Relaxed structures from a DFT study of HNMe2 adsorbed on fluorinated monoclinic HfO2(-111), with 18.3 F per nm²

They can include metastable forms and reference structures, such as a clean host or a free molecule. Learned potentials proposed many of the starting structures, and made any amorphous part.

A slab (C2F48H7Hf36NO48), relaxed in r2SCAN+rVV10 with the first 48 atoms held:
142
Lattice="11.8704 0 0 -4.9449 11.0328 0 0 0 32" pbc="T T F"
F 9.338 1.95 5.002
F 3.736 5.632 5
F -1.868 9.308 5
F 0.893 5.012 5.549
F 6.496 1.331 5.55
F 7.156 8.689 5.55
F 2.478 2.905 5.79
F 8.741 6.584 5.793
F 3.136 10.257 5.793
F -0.059 2.375 5.91
F 6.208 6.051 5.912
F 0.603 9.726 5.913
F 7.902 3.656 6.112
F 2.297 7.333 6.113
F -3.308 11.009 6.113
F 10.588 0.273 6.436
F 4.982 3.952 6.436
F -0.624 7.63 6.437
O 4.238 0.622 6.831
Hf 9.644 2.478 6.787
O -1.368 4.301 6.831
Hf 4.039 6.155 6.787
O 4.898 7.978 6.832
Hf -1.566 9.832 6.787
Hf 6.326 0.195 7.047
Hf 0.721 3.875 7.045
Hf 6.986 7.552 7.046
Hf 3.796 2.488 7.232
Hf -1.809 6.166 7.234
Hf 4.457 9.844 7.234
F 8.348 0.873 7.5
F 2.743 4.551 7.499
F -2.862 8.229 7.502
Hf 0.484 0.349 7.714
Hf 6.749 4.027 7.713
Hf 1.143 7.705 7.713
F 1.806 2.053 7.871
O 5.873 2.157 7.941
F 8.072 5.729 7.873
O 0.267 5.835 7.941
F 2.467 9.407 7.875
O 6.533 9.512 7.942
O -0.677 2.062 8.205
O 5.588 5.74 8.205
O -0.017 9.419 8.206
O 8.494 3.226 8.455
O 2.889 6.904 8.455
O -2.716 10.583 8.455
O 3.81 2.91 9.192
O -1.792 6.585 9.172
O 4.475 10.274 9.165
O 6.597 0.213 9.496
O 1.011 3.886 9.514
O 7.264 7.558 9.478
O 0.214 0.257 9.817
O 6.473 3.929 9.822
O 0.876 7.599 9.816
Hf 5.486 1.99 10.146
Hf -0.114 5.655 10.11
Hf 6.17 9.327 10.084
O 4.864 7.778 10.248
O 4.211 0.418 10.289
Hf -0.279 2.326 10.306
O -1.4 4.1 10.263
Hf 5.976 5.993 10.29
Hf 0.369 9.668 10.283
O 9.643 1.686 10.547
Hf 8.532 3.467 10.511
O 4.024 5.362 10.538
Hf 2.934 7.151 10.485
O -1.582 9.042 10.507
Hf -2.684 10.821 10.508
Hf 8.351 0.131 10.704
Hf -2.845 7.484 10.724
Hf 2.78 3.779 10.765
O 1.77 1.845 11.005
O 8.029 5.529 10.972
O 2.423 9.201 10.975
O -3.972 9.256 11.333
O 7.257 1.911 11.35
O 1.644 5.576 11.371
O 5.087 10.199 11.624
O 4.424 2.847 11.729
O -1.156 6.559 11.652
O 6.007 6.283 12.329
O 0.381 9.847 12.34
O -0.215 2.647 12.353
O 8.882 3.723 12.613
O 3.266 7.376 12.589
O -2.334 11.024 12.588
O 3.03 10.954 12.83
F 0.13 0.088 12.914
O 2.382 3.603 12.95
O -3.252 7.308 12.856
F 6.413 3.758 12.998
Hf 7.74 5.452 13.049
Hf 1.492 1.744 13.09
F 0.803 7.376 13.147
Hf 2.138 9.108 13.071
F 5.566 1.158 13.313
F 6.155 8.598 13.315
F -0.132 5.017 13.424
Hf 2.017 5.609 13.565
Hf 5.081 10.65 13.561
Hf 7.586 1.896 13.721
Hf -1.236 6.987 13.663
Hf -3.692 9.312 13.711
O 9.683 1.508 13.839
Hf 4.496 3.29 13.798
O 4.059 5.199 13.858
O -1.647 8.892 13.945
Hf 4.863 7.035 14.029
Hf -0.737 10.661 13.997
Hf -1.391 3.354 14.053
F 3.32 1.684 14.275
F -2.434 5.472 14.379
F 3.919 9.139 14.351
F 0.367 2.178 14.7
F 6.603 5.837 14.675
F 1.034 9.555 14.681
F 8.421 3.31 14.949
F 2.728 7.05 14.879
F -3.008 10.837 14.872
F 6.013 2.689 15.012
F 6.369 10.261 15.022
F 7.597 0.679 15.204
F 1.557 4.761 15.216
F 8.001 8.174 15.222
F -0.326 6.831 15.336
F 4.449 0.045 15.834
F -1.084 3.812 15.858
F 5.132 7.425 15.861
H 3.178 4.438 16.046
N 3.825 3.658 16.127
H 2.122 2.418 16.362
H 5.529 4.893 16.475
C 3.058 2.629 16.873
H 3.647 1.72 16.954
C 4.938 4.138 16.987
H 5.58 3.3 17.245
H 2.823 3.003 17.872
H 4.53 4.576 17.9

A slab (C2F48H7Hf36NO48), relaxed in r2SCAN+rVV10 with the first 48 atoms held:
142
Lattice="11.8704 0 0 -4.9449 11.0328 0 0 0 32" pbc="T T F"
F 9.338 1.95 5.002
F 3.736 5.632 5
F -1.868 9.308 5
F 0.893 5.012 5.549
F 6.496 1.331 5.55
F 7.156 8.689 5.55
F 2.478 2.905 5.79
F 8.741 6.584 5.793
F 3.136 10.257 5.793
F -0.059 2.375 5.91
F 6.208 6.051 5.912
F 0.603 9.726 5.913
F 7.902 3.656 6.112
F 2.297 7.333 6.113
F -3.308 11.009 6.113
F 10.588 0.273 6.436
F 4.982 3.952 6.436
F -0.624 7.63 6.437
O 4.238 0.622 6.831
Hf 9.644 2.478 6.787
O -1.368 4.301 6.831
Hf 4.039 6.155 6.787
O 4.898 7.978 6.832
Hf -1.566 9.832 6.787
Hf 6.326 0.195 7.047
Hf 0.721 3.875 7.045
Hf 6.986 7.552 7.046
Hf 3.796 2.488 7.232
Hf -1.809 6.166 7.234
Hf 4.457 9.844 7.234
F 8.348 0.873 7.5
F 2.743 4.551 7.499
F -2.862 8.229 7.502
Hf 0.484 0.349 7.714
Hf 6.749 4.027 7.713
Hf 1.143 7.705 7.713
F 1.806 2.053 7.871
O 5.873 2.157 7.941
F 8.072 5.729 7.873
O 0.267 5.835 7.941
F 2.467 9.407 7.875
O 6.533 9.512 7.942
O -0.677 2.062 8.205
O 5.588 5.74 8.205
O -0.017 9.419 8.206
O 8.494 3.226 8.455
O 2.889 6.904 8.455
O -2.716 10.583 8.455
O 3.813 2.915 9.188
O -1.79 6.589 9.172
O 4.473 10.274 9.166
O 6.597 0.209 9.495
O 1.009 3.888 9.509
O 7.265 7.554 9.476
O 0.212 0.256 9.816
O 6.474 3.93 9.822
O 0.877 7.605 9.816
Hf 5.487 1.987 10.139
Hf -0.112 5.657 10.109
Hf 6.171 9.325 10.082
O 4.865 7.778 10.244
O 4.209 0.417 10.284
Hf -0.284 2.328 10.298
O -1.404 4.103 10.259
Hf 5.978 5.995 10.292
Hf 0.371 9.67 10.287
O 9.643 1.687 10.547
Hf 8.53 3.468 10.511
O 4.029 5.365 10.546
Hf 2.933 7.155 10.49
O -1.576 9.04 10.516
Hf -2.684 10.815 10.506
Hf 8.352 0.13 10.707
Hf -2.844 7.483 10.724
Hf 2.778 3.789 10.755
O 1.771 1.845 10.987
O 8.032 5.528 10.977
O 2.421 9.201 10.989
O 7.257 1.907 11.344
O -3.972 9.249 11.324
O 1.647 5.587 11.362
O 5.091 10.198 11.624
O 4.415 2.834 11.72
O -1.153 6.554 11.653
O -0.216 2.664 12.339
O 6.012 6.3 12.334
O 0.398 9.894 12.348
O 8.872 3.71 12.628
O 3.281 7.381 12.595
O -2.351 11.003 12.588
O 3.042 10.966 12.838
F 0.142 0.094 12.903
O 2.385 3.62 12.928
F 6.405 3.78 12.922
O -3.243 7.312 12.857
Hf 1.49 1.758 13.054
Hf 7.741 5.457 13.052
F 0.815 7.39 13.14
Hf 2.146 9.12 13.088
F 6.165 8.604 13.322
F 5.581 1.211 13.361
F -0.11 5.021 13.43
Hf 2.036 5.616 13.58
Hf 5.101 10.646 13.559
Hf 7.62 1.927 13.709
Hf -1.222 6.983 13.662
Hf -3.673 9.311 13.714
O 9.711 1.504 13.835
Hf 4.5 3.281 13.771
O 4.073 5.184 13.898
O -1.618 8.886 13.939
Hf 4.874 7.03 14.041
Hf -0.735 10.671 14.004
Hf -1.368 3.356 14.066
F 3.301 1.67 14.191
F -2.424 5.469 14.374
F 3.924 9.16 14.361
F 0.383 2.169 14.684
F 6.606 5.819 14.683
F 1.022 9.562 14.696
F 2.752 7.076 14.883
F -2.924 10.784 14.912
F 6.102 2.847 14.985
F 8.504 3.292 14.979
F 6.424 10.27 15.007
F 7.585 0.73 15.206
F 1.615 4.777 15.222
F 8.036 8.161 15.222
F -0.301 6.828 15.331
F 4.525 0.228 15.797
F 5.187 7.494 15.847
F -1.009 3.844 15.855
N 3.915 3.216 16.172
H 2.474 1.679 16.41
H 4.638 2.53 16.379
H 5.285 4.805 16.487
H 1.857 3.324 16.692
H 3.567 5.231 16.684
C 2.7 2.657 16.824
C 4.32 4.465 16.858
H 2.898 2.533 17.892
H 4.406 4.298 17.934

A slab (C2F48H7Hf36NO48), relaxed in r2SCAN+rVV10 with the first 48 atoms held:
142
Lattice="11.8704 0 0 -4.9449 11.0328 0 0 0 32" pbc="T T F"
F 9.338 1.95 5.002
F 3.736 5.632 5
F -1.868 9.308 5
F 0.893 5.012 5.549
F 6.496 1.331 5.55
F 7.156 8.689 5.55
F 2.478 2.905 5.79
F 8.741 6.584 5.793
F 3.136 10.257 5.793
F -0.059 2.375 5.91
F 6.208 6.051 5.912
F 0.603 9.726 5.913
F 7.902 3.656 6.112
F 2.297 7.333 6.113
F -3.308 11.009 6.113
F 10.588 0.273 6.436
F 4.982 3.952 6.436
F -0.624 7.63 6.437
O 4.238 0.622 6.831
Hf 9.644 2.478 6.787
O -1.368 4.301 6.831
Hf 4.039 6.155 6.787
O 4.898 7.978 6.832
Hf -1.566 9.832 6.787
Hf 6.326 0.195 7.047
Hf 0.721 3.875 7.045
Hf 6.986 7.552 7.046
Hf 3.796 2.488 7.232
Hf -1.809 6.166 7.234
Hf 4.457 9.844 7.234
F 8.348 0.873 7.5
F 2.743 4.551 7.499
F -2.862 8.229 7.502
Hf 0.484 0.349 7.714
Hf 6.749 4.027 7.713
Hf 1.143 7.705 7.713
F 1.806 2.053 7.871
O 5.873 2.157 7.941
F 8.072 5.729 7.873
O 0.267 5.835 7.941
F 2.467 9.407 7.875
O 6.533 9.512 7.942
O -0.677 2.062 8.205
O 5.588 5.74 8.205
O -0.017 9.419 8.206
O 8.494 3.226 8.455
O 2.889 6.904 8.455
O -2.716 10.583 8.455
O 3.813 2.902 9.174
O -1.789 6.601 9.161
O 4.467 10.266 9.197
O 6.62 0.207 9.524
O 0.999 3.88 9.479
O 7.254 7.569 9.489
O 0.207 0.254 9.821
O 6.483 3.918 9.816
O 0.875 7.614 9.817
Hf 5.492 1.978 10.116
Hf -0.099 5.65 10.083
Hf 6.146 9.347 10.144
O -1.402 4.098 10.244
O 4.208 0.423 10.273
Hf -0.288 2.315 10.289
Hf 5.973 5.99 10.27
O 4.873 7.773 10.288
Hf 0.386 9.681 10.32
O 9.629 1.68 10.542
Hf 8.541 3.466 10.484
O 4.021 5.365 10.498
Hf 2.92 7.147 10.505
Hf -2.677 10.826 10.512
O -1.563 9.045 10.553
Hf 2.763 3.806 10.725
Hf -2.86 7.494 10.695
Hf 8.383 0.092 10.781
O 1.763 1.85 10.976
O 8.033 5.526 10.962
O 2.431 9.197 11.025
O 1.633 5.579 11.331
O -3.954 9.274 11.339
O 7.25 1.895 11.387
O -1.193 6.517 11.614
O 4.461 2.895 11.657
O 5.083 10.194 11.734
O -0.255 2.613 12.329
O 5.989 6.155 12.325
O 0.453 10.005 12.367
O 2.614 0.047 12.617
O 8.869 3.696 12.589
O 3.275 7.332 12.577
O -3.24 7.296 12.821
O 2.351 3.629 12.853
F 0.765 7.453 12.879
F 0.148 0.08 12.996
Hf 7.756 5.437 13.047
O 3.042 10.946 12.985
Hf 1.473 1.777 13.056
Hf 2.147 9.078 13.125
F 6.421 3.704 13.203
F -0.115 4.935 13.292
F 6.251 8.523 13.332
F 5.473 1.356 13.44
Hf 7.64 1.932 13.575
Hf -1.197 6.985 13.552
Hf 4.363 3.325 13.674
Hf 1.902 5.654 13.683
Hf -3.614 9.273 13.726
O 9.674 1.518 13.846
O -1.526 8.878 13.848
Hf 5.158 10.646 13.802
O 3.938 5.234 13.929
Hf -1.388 3.364 14.025
Hf 4.887 6.977 13.959
Hf -0.725 10.725 14.064
F -2.363 5.476 14.329
F 4.015 9.006 14.268
F 3.169 1.803 14.379
F 0.323 2.146 14.681
F 6.678 5.926 14.662
F 1.039 9.583 14.725
F 2.464 7.267 14.801
F 8.404 3.356 14.9
F 0.062 6.596 15.017
F 6.672 10.082 15.038
F -2.79 10.687 14.955
F 7.137 1.144 15.246
F 1.743 4.533 15.209
F -3.613 8.065 15.213
F 5.224 3.191 15.37
F -1.031 3.903 15.804
F 4.958 7.183 15.84
F 4.507 0.155 15.871
H 8.419 0.241 16.052
N 4.425 10.912 16.107
H 9.941 1.904 16.402
H 3.653 8.99 16.584
H 11.218 0.71 16.738
C 10.154 0.923 16.812
H 5.343 9.248 17.036
C 4.362 9.712 16.976
H 9.875 0.948 17.867
H 4.042 10.008 17.977
